Relaxed structures from a DFT study of the gas-phase reaction HN(CH3)2 + Si(O)(OSiH3)3 → CH3NHCH2 + Si(OH)(OSiH3)3; second reactant: a molecular model of a non-bridging oxygen, surface modeled: silica

They can include metastable forms and fragments. Learned potentials proposed many of the starting structures.

A free molecule (2 C, 6 H and 1 N atoms, doublet), relaxed in ωB97X-D3(BJ):
9
pbc="F F F"
C -0.847 0.957 0.482
H -1.464 1.796 0.151
H -0.419 0.987 1.488
N -0.079 0.333 -0.491
H -0.512 0.286 -1.402
C 0.669 -0.857 -0.132
H 0.02 -1.706 0.158
H 1.328 -0.628 0.721
H 1.304 -1.168 -0.975

The products' complex (2 C, 16 H, 1 N, 4 O and 4 Si atoms, doublet), relaxed in ωB97X-D3(BJ):
27
pbc="F F F"
C 1.629 2.078 1.752
H 1.692 3.142 2.029
H 0.752 1.635 2.257
H 2.537 1.576 2.116
N 1.553 1.96 0.309
H 1.806 1.059 -0.07
C 0.604 2.667 -0.398
H 0.621 2.537 -1.484
H 0.353 3.658 -0.004
H -1.01 1.514 -0.043
O -1.556 0.704 0.074
Si -0.742 -0.697 0.067
O -1.829 -1.881 -0.136
Si -3.452 -1.918 -0.414
H -4.19 -1.354 0.743
H -3.834 -3.339 -0.602
H -3.784 -1.15 -1.64
O 0.09 -0.935 1.443
Si 1.514 -1.65 1.829
H 1.713 -1.512 3.292
H 1.507 -3.084 1.45
H 2.635 -0.972 1.123
O 0.372 -0.752 -1.131
Si 0.271 -0.811 -2.772
H 1.107 -1.932 -3.266
H -1.139 -1.008 -3.194
H 0.782 0.466 -3.331

The reactants' complex (2 C, 16 H, 1 N, 4 O and 4 Si atoms, doublet), relaxed in ωB97X-D3(BJ):
27
pbc="F F F"
C -2.23 0.317 -1.548
H -3.321 0.337 -1.723
H -1.907 1.29 -1.156
H -1.715 0.133 -2.502
N -1.869 -0.724 -0.613
H -1.926 -0.477 0.367
C -2.166 -2.095 -0.954
H -1.694 -2.331 -1.918
H -3.257 -2.26 -1.03
H -1.741 -2.758 -0.189
O 0.252 -0.889 -0.662
Si 0.677 0.325 0.293
O -0.403 0.542 1.523
Si -0.135 0.975 3.088
H -1.462 1.167 3.725
H 0.641 2.238 3.165
H 0.599 -0.097 3.808
O 2.141 0.055 0.977
Si 2.986 -1.34 1.178
H 2.135 -2.384 1.806
H 3.498 -1.84 -0.122
H 4.131 -1.043 2.075
O 0.749 1.77 -0.475
Si 1.366 2.17 -1.94
H 0.33 2.003 -2.995
H 2.537 1.32 -2.277
H 1.78 3.595 -1.902
